Relaxed structures: Cmc21 Al4CO4(010) on I-42m Cu2CdGeSe4(001)

2 cells of Al4CO4(010) on 3 of Cu2CdGeSe4(001), with [100] along [100]; the film is strained by +0.4% and −4.9% in the plane and +2.3% along its normal. The learned potential PET-MAD placed the film on the substrate, for up to three pairs of terminations. DFT then relaxed up to 6 Å on each side of the interface, with the rest of the substrate held and the rest of the film rigid, and the same atoms of each slab alone.

The interface (80 Al, 20 C, 12 Cd, 24 Cu, 12 Ge, 80 O and 48 Se atoms), relaxed in r2SCAN+rVV10:
276
Lattice="5.754 0 0 0 17.2621 0 0 0 57.6" pbc="T T F"
Cu 2.879 0.012 7.017
Cu 2.879 5.766 7.017
Cu 2.879 11.52 7.017
Se 4.601 1.435 7.073
Se 1.166 4.33 7.07
Se 4.601 7.189 7.073
Se 1.166 10.084 7.07
Se 4.601 12.944 7.073
Se 1.166 15.838 7.07
Cd 2.874 2.876 8.525
Cd 2.874 8.63 8.525
Cd 2.874 14.384 8.525
Ge 5.753 -0.002 8.599
Ge 5.753 5.752 8.599
Ge 5.753 11.506 8.599
Se 1.338 1.329 10.087
Se 4.413 4.424 10.086
Se 1.338 7.083 10.087
Se 4.413 10.178 10.086
Se 1.338 12.837 10.087
Se 4.413 15.932 10.086
Cu 2.877 0 11.336
Cu 0 2.877 11.336
Cu 2.877 5.754 11.336
Cu 0 8.631 11.336
Cu 2.877 11.508 11.336
Cu 0 14.385 11.336
Se 4.204 1.55 12.599
Se 1.55 4.204 12.599
Se 4.204 7.304 12.599
Se 1.55 9.958 12.599
Se 4.204 13.058 12.599
Se 1.55 15.712 12.599
Cd 0 0 14.095
Ge 2.877 2.877 14.095
Cd 0 5.754 14.095
Ge 2.877 8.631 14.095
Cd 0 11.508 14.095
Ge 2.877 14.385 14.095
Se 1.55 1.55 15.591
Se 4.204 4.204 15.591
Se 1.55 7.304 15.591
Se 4.204 9.958 15.591
Se 1.55 13.058 15.591
Se 4.204 15.712 15.591
Cu 2.877 0 16.855
Cu 0 2.877 16.855
Cu 2.877 5.754 16.855
Cu 0 8.631 16.855
Cu 2.877 11.508 16.855
Cu 0 14.385 16.855
Se 4.427 1.327 18.118
Se 1.327 4.427 18.118
Se 4.427 7.081 18.118
Se 1.327 10.181 18.118
Se 4.427 12.835 18.118
Se 1.327 15.935 18.118
Ge 0 0 19.614
Cd 2.877 2.877 19.614
Ge 0 5.754 19.614
Cd 2.877 8.631 19.614
Ge 0 11.508 19.614
Cd 2.877 14.385 19.614
Se 1.327 1.327 21.11
Se 4.427 4.427 21.11
Se 1.327 7.081 21.11
Se 4.427 10.181 21.11
Se 1.327 12.835 21.11
Se 4.427 15.935 21.11
Cu 0.033 2.907 22.348
Cu 2.942 5.821 22.352
Cu 5.722 8.602 22.375
Cu 2.854 11.476 22.384
Cu 0.011 14.393 22.371
Cu 2.828 17.217 22.369
Se 4.306 1.45 23.512
Se 1.63 4.221 23.539
Se 1.517 9.927 23.635
Se 4.119 13.128 23.59
Se 4.168 7.354 23.712
Se 1.466 15.758 23.686
Ge 3.031 2.874 24.919
Cd 5.528 11.383 24.988
Cd 0.251 5.946 25.051
Ge 2.792 14.406 25.149
Ge 2.834 8.681 25.243
Cd 5.743 0.091 25.294
Se 4.44 4.214 26.24
Se 1.907 1.524 26.498
Se 1.437 12.887 26.453
Se 4.129 9.99 26.706
Cu 5.561 14.37 26.778
Se 3.92 15.869 26.767
Se 1.567 7.403 26.855
Cu 0.004 2.654 27.365
Cu 0.513 9.269 27.892
O 3.347 12.889 28.646
O 3.03 4.269 28.745
C 0.385 10.779 29.116
Al 1.946 11.843 29.247
C 0.205 2.182 29.264
Al 4.396 3.225 29.415
Al 4.581 11.801 29.385
Al 1.765 3.211 29.474
Al 3.259 13.96 30.122
Al 3.094 5.375 30.172
O 3.22 10.922 30.202
O 3.101 2.297 30.288
O 1.69 13.241 30.439
Al 0.348 9.517 30.502
Al 0.284 0.929 30.586
O 1.603 4.615 30.647
O 4.631 4.641 30.566
O 4.743 13.171 30.606
O 3.151 6.758 31.241
O 3.214 15.319 31.242
O 1.675 0.325 31.502
O 4.666 0.325 31.51
O 1.698 8.999 31.509
O 4.698 8.985 31.458
Al 0.223 4.874 31.627
Al 0.385 13.462 31.572
Al 3.172 1.334 31.728
Al 3.202 9.999 31.681
Al 1.855 7.412 32.335
Al 4.475 7.417 32.312
Al 1.9 16.002 32.315
Al 4.514 15.993 32.325
O 0.362 12.044 32.644
O 0.281 3.428 32.663
C 0.28 6.452 32.711
C 0.338 15.032 32.681
C 3.18 2.01 33.54
C 3.214 10.644 33.518
O 3.174 7.75 33.562
O 3.204 16.363 33.557
Al 1.621 3.008 33.825
Al 4.742 2.993 33.848
Al 1.651 11.621 33.841
Al 4.773 11.636 33.816
Al 0.313 5.572 34.409
Al 0.321 14.196 34.406
O 0.319 2.23 34.75
O 1.796 4.558 34.701
O 4.593 4.558 34.7
O 0.319 10.861 34.75
O 1.796 13.189 34.701
O 4.593 13.19 34.7
Al 3.196 0.495 34.774
Al 3.196 9.126 34.774
Al 3.194 4.808 35.8
O 0.32 6.548 35.824
Al 3.194 13.438 35.8
O 0.32 15.179 35.824
O 1.798 0.244 35.875
O 4.594 0.242 35.875
O 1.798 8.875 35.875
O 4.594 8.873 35.875
Al 0.318 1.236 36.166
Al 0.318 9.867 36.166
Al 1.629 7.317 36.755
Al 4.764 7.315 36.756
Al 1.629 15.948 36.755
Al 4.764 15.946 36.756
O 3.196 3.406 36.939
O 3.196 12.037 36.939
C 3.195 6.326 37.008
C 3.195 14.957 37.008
C 0.318 2.013 37.914
C 0.318 10.644 37.914
O 0.319 7.722 37.983
O 0.319 16.353 37.983
Al 1.887 3.001 38.167
Al 4.504 3.001 38.167
Al 1.887 11.632 38.167
Al 4.504 11.632 38.167
Al 3.195 5.552 38.757
Al 3.195 14.183 38.757
O 1.716 4.558 39.047
O 4.673 4.558 39.048
O 1.716 13.19 39.047
O 4.673 13.189 39.048
Al 0.319 0.495 39.121
O 3.196 2.23 39.097
Al 0.319 9.126 39.121
O 3.196 10.861 39.097
Al 0.317 4.808 40.148
Al 0.317 13.438 40.148
O 1.717 0.242 40.223
O 4.675 0.244 40.223
O 3.197 6.548 40.172
O 1.717 8.873 40.223
O 4.675 8.875 40.223
O 3.197 15.179 40.172
Al 3.195 1.236 40.513
Al 3.195 9.867 40.513
Al 1.887 7.315 41.103
Al 4.506 7.317 41.103
Al 1.887 15.946 41.103
Al 4.506 15.948 41.103
O 0.319 3.406 41.287
O 0.319 12.037 41.287
C 0.318 6.326 41.356
C 0.318 14.957 41.356
C 3.195 2.013 42.262
O 3.196 7.722 42.33
C 3.195 10.644 42.262
O 3.196 16.353 42.33
Al 1.627 3.001 42.515
Al 4.764 3.001 42.514
Al 1.627 11.632 42.515
Al 4.764 11.632 42.514
Al 0.318 5.552 43.104
Al 0.318 14.183 43.104
O 0.319 2.23 43.445
O 1.796 4.558 43.396
O 4.593 4.558 43.395
O 0.319 10.861 43.445
O 1.796 13.189 43.396
O 4.593 13.19 43.395
Al 3.196 0.495 43.469
Al 3.196 9.126 43.469
Al 3.194 4.808 44.495
O 0.32 6.548 44.519
Al 3.194 13.438 44.495
O 0.32 15.179 44.519
O 1.798 0.244 44.57
O 4.594 0.242 44.57
O 1.798 8.875 44.57
O 4.594 8.873 44.57
Al 0.318 1.236 44.861
Al 0.318 9.867 44.861
Al 1.639 7.312 45.431
Al 4.754 7.31 45.432
Al 1.639 15.943 45.431
Al 4.754 15.941 45.432
O 3.195 3.429 45.721
C 3.195 6.328 45.727
O 3.195 12.06 45.721
C 3.195 14.959 45.727
C 0.317 2.107 46.571
O 0.319 7.737 46.612
C 0.317 10.738 46.571
O 0.319 16.369 46.612
Al 1.881 3.08 46.951
Al 4.508 3.08 46.953
Al 1.881 11.711 46.951
Al 4.508 11.711 46.953
Al 3.194 5.663 47.541
Al 3.194 14.294 47.541
Al 0.317 0.535 47.668
Al 0.317 9.166 47.668
O 1.689 4.668 47.766
O 4.7 4.669 47.765
O 1.689 13.299 47.766
O 4.7 13.3 47.765
O 3.194 2.419 48.046
O 3.194 11.05 48.046
O 1.669 0.294 48.712
O 4.718 0.295 48.711
Al 0.317 5.298 48.71
O 1.669 8.925 48.712
O 4.718 8.926 48.711
Al 0.317 13.929 48.71
O 3.193 6.601 49.005
O 3.193 15.232 49.005
Al 3.194 1.016 49.106
Al 3.194 9.647 49.106
Al 1.853 7.487 49.859
Al 4.534 7.488 49.856
Al 1.853 16.119 49.859
Al 4.534 16.119 49.856
C 0.316 6.475 50.114
C 0.316 15.106 50.114
O 3.194 8.535 50.605
O 3.194 17.166 50.605

The strained slab of Cmc21 Al4CO4(010) alone (80 Al, 20 C and 80 O atoms), relaxed in r2SCAN+rVV10:
180
Lattice="5.754 0 0 0 17.2621 0 0 0 35.84" pbc="T T F"
O 3.198 4.232 6.944
O 3.198 12.863 6.944
C 0.321 2.172 7.426
C 0.321 10.803 7.425
Al 1.859 3.186 7.687
Al 4.537 3.186 7.687
Al 1.859 11.818 7.687
Al 4.537 11.818 7.687
Al 3.198 5.329 8.437
Al 3.198 13.96 8.437
O 3.198 2.318 8.56
O 3.198 10.949 8.56
Al 0.321 1.003 8.842
O 1.671 4.619 8.835
O 4.725 4.619 8.835
Al 0.321 9.635 8.841
O 1.671 13.25 8.835
O 4.725 13.25 8.835
O 3.198 6.731 9.501
O 3.198 15.363 9.501
O 1.696 0.356 9.771
O 4.7 0.356 9.77
O 1.696 8.987 9.771
O 4.7 8.987 9.77
Al 0.321 4.857 9.884
Al 0.321 13.488 9.884
Al 3.198 1.351 10.004
Al 3.198 9.982 10.004
Al 1.886 7.402 10.59
Al 4.51 7.402 10.589
Al 1.886 16.033 10.59
Al 4.51 16.033 10.589
O 0.321 3.434 10.946
O 0.321 12.065 10.946
C 0.321 6.433 10.976
C 0.321 15.064 10.976
C 3.199 2.018 11.823
O 3.198 7.753 11.827
C 3.199 10.649 11.823
O 3.198 16.384 11.827
Al 1.638 3.005 12.123
Al 4.759 3.005 12.123
Al 1.638 11.636 12.122
Al 4.759 11.636 12.123
Al 0.321 5.575 12.69
Al 0.321 14.206 12.69
O 0.322 2.235 13.034
O 1.799 4.563 12.986
O 4.596 4.564 12.984
O 0.322 10.866 13.034
O 1.799 13.194 12.986
O 4.596 13.194 12.984
Al 3.199 0.5 13.058
Al 3.199 9.131 13.058
Al 3.197 4.812 14.085
O 0.322 6.553 14.109
Al 3.197 13.444 14.085
O 0.322 15.184 14.109
O 1.801 0.249 14.16
O 4.597 0.247 14.16
O 1.801 8.88 14.16
O 4.597 8.878 14.16
Al 0.321 1.241 14.45
Al 0.321 9.872 14.45
Al 1.632 7.322 15.04
Al 4.767 7.32 15.041
Al 1.632 15.953 15.04
Al 4.767 15.951 15.041
O 3.199 3.411 15.224
O 3.199 12.042 15.224
C 3.198 6.331 15.293
C 3.198 14.962 15.293
C 0.321 2.018 16.199
C 0.321 10.649 16.199
O 0.322 7.727 16.267
O 0.322 16.358 16.267
Al 1.89 3.006 16.451
Al 4.507 3.006 16.452
Al 1.89 11.637 16.451
Al 4.507 11.637 16.452
Al 3.197 5.557 17.041
Al 3.197 14.188 17.041
O 1.719 4.564 17.332
O 4.676 4.563 17.333
O 1.719 13.194 17.332
O 4.676 13.194 17.333
Al 0.322 0.5 17.406
O 3.199 2.235 17.382
Al 0.322 9.131 17.406
O 3.199 10.866 17.382
Al 0.32 4.812 18.432
Al 0.32 13.444 18.432
O 1.72 0.247 18.507
O 4.678 0.249 18.507
O 3.199 6.553 18.456
O 1.72 8.878 18.507
O 4.678 8.88 18.507
O 3.199 15.184 18.456
Al 3.198 1.241 18.798
Al 3.198 9.872 18.798
Al 1.89 7.32 19.388
Al 4.509 7.322 19.387
Al 1.89 15.951 19.388
Al 4.509 15.953 19.387
O 0.322 3.411 19.571
C 0.321 6.331 19.64
O 0.322 12.042 19.571
C 0.321 14.962 19.64
C 3.198 2.018 20.546
C 3.198 10.649 20.546
O 3.199 7.727 20.615
O 3.199 16.358 20.615
Al 1.63 3.006 20.799
Al 4.767 3.006 20.799
Al 1.63 11.637 20.799
Al 4.767 11.637 20.799
Al 0.321 5.557 21.389
Al 0.321 14.188 21.389
O 0.322 2.235 21.73
O 1.799 4.563 21.681
O 4.596 4.564 21.679
O 0.322 10.866 21.73
O 1.799 13.194 21.681
O 4.596 13.194 21.679
Al 3.199 0.5 21.753
Al 3.199 9.131 21.753
Al 3.197 4.812 22.78
O 0.322 6.553 22.804
Al 3.197 13.444 22.78
O 0.322 15.184 22.804
O 1.801 0.249 22.855
O 4.597 0.247 22.855
O 1.801 8.88 22.855
O 4.597 8.878 22.855
Al 0.321 1.241 23.145
Al 0.321 9.872 23.145
Al 1.642 7.317 23.715
Al 4.757 7.315 23.717
Al 1.642 15.948 23.715
Al 4.757 15.946 23.717
O 3.198 3.434 24.006
C 3.198 6.333 24.011
O 3.198 12.065 24.006
C 3.198 14.964 24.011
C 0.32 2.112 24.855
O 0.322 7.742 24.897
C 0.32 10.743 24.855
O 0.322 16.373 24.897
Al 1.884 3.085 25.236
Al 4.511 3.085 25.238
Al 1.884 11.716 25.236
Al 4.511 11.716 25.238
Al 3.197 5.668 25.826
Al 3.197 14.299 25.826
Al 0.32 0.54 25.952
O 4.703 4.674 26.05
Al 0.32 9.171 25.952
O 4.703 13.305 26.05
O 1.692 4.673 26.05
O 1.692 13.304 26.05
O 3.197 2.424 26.33
O 3.197 11.055 26.33
O 1.672 0.299 26.997
O 4.721 0.3 26.996
Al 0.32 5.303 26.995
O 1.672 8.93 26.997
O 4.721 8.931 26.996
Al 0.32 13.934 26.995
O 3.196 6.606 27.29
O 3.196 15.237 27.29
Al 3.197 1.021 27.391
Al 3.197 9.652 27.391
Al 1.856 7.492 28.143
Al 4.537 7.493 28.14
Al 1.856 16.124 28.143
Al 4.537 16.124 28.14
C 0.319 6.48 28.398
C 0.319 15.111 28.398
O 3.197 8.54 28.889
O 3.197 17.171 28.889
